Relaxed crystal structures

NaBrO3 (R3c), relaxed in r2SCAN:
{"group": "R3c", "cell": {"a": 5.481, "c": 16.945}, "sites": [["Na", "6a", 0, 0, 0], ["Br", "6a", 0, 0, 0.2241], ["O", "18b", 0.2606, -0.0334, 0.2633]]}

CaSeO3 (R3c), relaxed in r2SCAN:
{"group": "R3c", "cell": {"a": 5.449, "c": 17.057}, "sites": [["Ca", "6a", 0, 0, 0], ["Se", "6a", 0, 0, 0.2162], ["O", "18b", 0.2786, -0.0141, 0.2583]]}

Be3PN (R3c), relaxed in r2SCAN:
{"group": "R3c", "cell": {"a": 5.023, "c": 12.389}, "sites": [["P", "6a", 0, 0, 0], ["N", "6a", 0, 0, 0.2467], ["Be", "18b", 0.104, 0.3513, 0.3122]]}

Mg3SbP (R3c), relaxed in r2SCAN:
{"group": "R3c", "cell": {"a": 6.951, "c": 16.803}, "sites": [["Sb", "6a", 0, 0, 0], ["P", "6a", 0, 0, 0.2428], ["Mg", "18b", 0.0852, 0.3707, 0.3035]]}

Ca3SbP (R3c), relaxed in r2SCAN:
{"group": "R3c", "cell": {"a": 7.652, "c": 18.647}, "sites": [["Sb", "6a", 0, 0, 0], ["P", "6a", 0, 0, 0.2311], ["Ca", "18b", 0.0812, 0.3527, 0.3027]]}

Ca3CSe (R3c), relaxed in r2SCAN:
{"group": "R3c", "cell": {"a": 6.965, "c": 17.446}, "sites": [["Se", "6a", 0, 0, 0], ["C", "6a", 0, 0, 0.2267], ["Ca", "18b", 0.0901, 0.3427, 0.301]]}

Ca3AsP (R3c), relaxed in r2SCAN:
{"group": "R3c", "cell": {"a": 7.376, "c": 19.069}, "sites": [["As", "6a", 0, 0, 0], ["P", "6a", 0, 0, 0.2137], ["Ca", "18b", 0.0502, 0.3685, 0.2775]]}

Sr3AsP (R3c), relaxed in r2SCAN:
{"group": "R3c", "cell": {"a": 7.815, "c": 20.425}, "sites": [["As", "6a", 0, 0, 0], ["P", "6a", 0, 0, 0.2107], ["Sr", "18b", 0.0471, 0.3669, 0.2756]]}

Ca3AsP (Pnma), relaxed in r2SCAN:
{"group": "Pbnm", "cell": {"a": 10.763, "b": 11.417, "c": 4.253}, "sites": [["P", "4c", 0.3108, 0.9958, 0.25], ["As", "4c", 0.5021, 0.3058, 0.25], ["Ca", "4c", 0.8677, 0.045, 0.25], ["Ca", "4c", 0.5535, 0.8899, 0.25], ["Ca", "4c", 0.1981, 0.2285, 0.25]]}

Ca3AsP (Ibca), relaxed in r2SCAN:
{"group": "Ibca", "cell": {"a": 13.558, "b": 13.56, "c": 13.567}, "sites": [["P", "8b", 0.25, 0.25, 0.25], ["P", "8c", 0.965, 0, 0.25], ["As", "8d", 0.25, 0.9664, 0], ["As", "8e", 0, 0.25, 0.966], ["Ca", "16f", 0.3876, 0.1514, 0.3801], ["Ca", "16f", 0.3828, 0.3881, 0.1545], ["Ca", "16f", 0.1527, 0.3816, 0.3851]]}

Ca3AsP (Pnma), relaxed in r2SCAN:
{"group": "Pnma", "cell": {"a": 7.586, "b": 4.265, "c": 16.1}, "sites": [["Ca", "4c", 0.0204, 0.25, 0.1035], ["Ca", "4c", 0.1438, 0.25, 0.7162], ["Ca", "4c", 0.3663, 0.25, 0.9393], ["As", "4c", 0.1543, 0.25, 0.3019], ["P", "4c", 0.2674, 0.25, 0.5448]]}
